Relaxed crystal structures

ThMn2B2 (I4/mmm), relaxed in r2SCAN:
{"group": "I4/mmm", "cell": {"a": 3.613, "c": 10.478}, "sites": [["Th", "2a", 0, 0, 0], ["Mn", "4d", 0, 0.5, 0.25], ["B", "4e", 0, 0, 0.3537]]}

NbMn2Si2 (I4/mmm), relaxed in r2SCAN:
{"group": "I4/mmm", "cell": {"a": 3.601, "c": 10.583}, "sites": [["Nb", "2a", 0, 0, 0], ["Mn", "4d", 0, 0.5, 0.25], ["Si", "4e", 0, 0, 0.3917]]}

HfMn2Ge2 (I4/mmm), relaxed in r2SCAN:
{"group": "I4/mmm", "cell": {"a": 3.753, "c": 10.939}, "sites": [["Hf", "2a", 0, 0, 0], ["Mn", "4d", 0, 0.5, 0.25], ["Ge", "4e", 0, 0, 0.3901]]}

Mn3Si2 (I4/mmm), relaxed in r2SCAN:
{"group": "I4/mmm", "cell": {"a": 3.677, "c": 10.419}, "sites": [["Mn", "2a", 0, 0, 0], ["Mn", "4d", 0, 0.5, 0.25], ["Si", "4e", 0, 0, 0.3904]]}

Mn3Ge2 (C2/m), relaxed in r2SCAN:
{"group": "C2/m", "cell": {"a": 11.492, "b": 3.953, "c": 3.749, "beta": 106.74}, "sites": [["Mn", "2a", 0, 0, 0], ["Mn", "4i", 0.2471, 0, 0.7601], ["Ge", "4i", 0.3924, 0, 0.3948]]}
